Relaxed crystal structures

LiPd2Sn6 (P4/mbm), relaxed in r2SCAN:
{"group": "P4/mbm", "cell": {"a": 6.696, "c": 8.667}, "sites": [["Li", "2a", 0, 0, 0], ["Pd", "4e", 0, 0, 0.3185], ["Sn", "4h", 0.1641, 0.6641, 0.5], ["Sn", "8k", 0.3424, 0.8424, 0.1796]]}

K4PdSn4 (C2/c), relaxed in r2SCAN:
{"group": "C2/c", "cell": {"a": 15.119, "b": 6.647, "c": 14.32, "beta": 117.84}, "sites": [["Pd", "4e", 0, 0.7749, 0.25], ["Sn", "8f", 0.0847, 0.4313, 0.3622], ["Sn", "8f", 0.0787, 0.118, 0.2127], ["K", "8f", 0.1468, 0.608, 0.1501], ["K", "8f", 0.1479, 0.936, 0.4927]]}

Cs4PdSn4 (C2/c), relaxed in r2SCAN:
{"group": "C2/c", "cell": {"a": 16.507, "b": 6.76, "c": 15.576, "beta": 118.3}, "sites": [["Pd", "4e", 0, 0.7632, 0.25], ["Sn", "8f", 0.0767, 0.4196, 0.3536], ["Sn", "8f", 0.0729, 0.1064, 0.2182], ["Cs", "8f", 0.1489, 0.5989, 0.151], ["Cs", "8f", 0.1502, 0.9278, 0.4973]]}

K4PdSn4 (F-43m), relaxed in r2SCAN:
{"group": "F-43m", "cell": {"a": 10.524}, "sites": [["Pd", "4c", 0.25, 0.25, 0.25], ["Sn", "16e", 0.1022, 0.1022, 0.1022], ["K", "16e", 0.6246, 0.6246, 0.6246]]}

Cs4PdSn4 (P42/n), relaxed in r2SCAN:
{"group": "P4_2/n", "origin": 1, "cell": {"a": 10.82, "c": 6.777}, "sites": [["Pd", "2b", 0, 0, 0.5], ["Sn", "8g", 0.1374, 0.028, 0.8476], ["Cs", "8g", 0.3029, 0.0587, 0.3533]]}
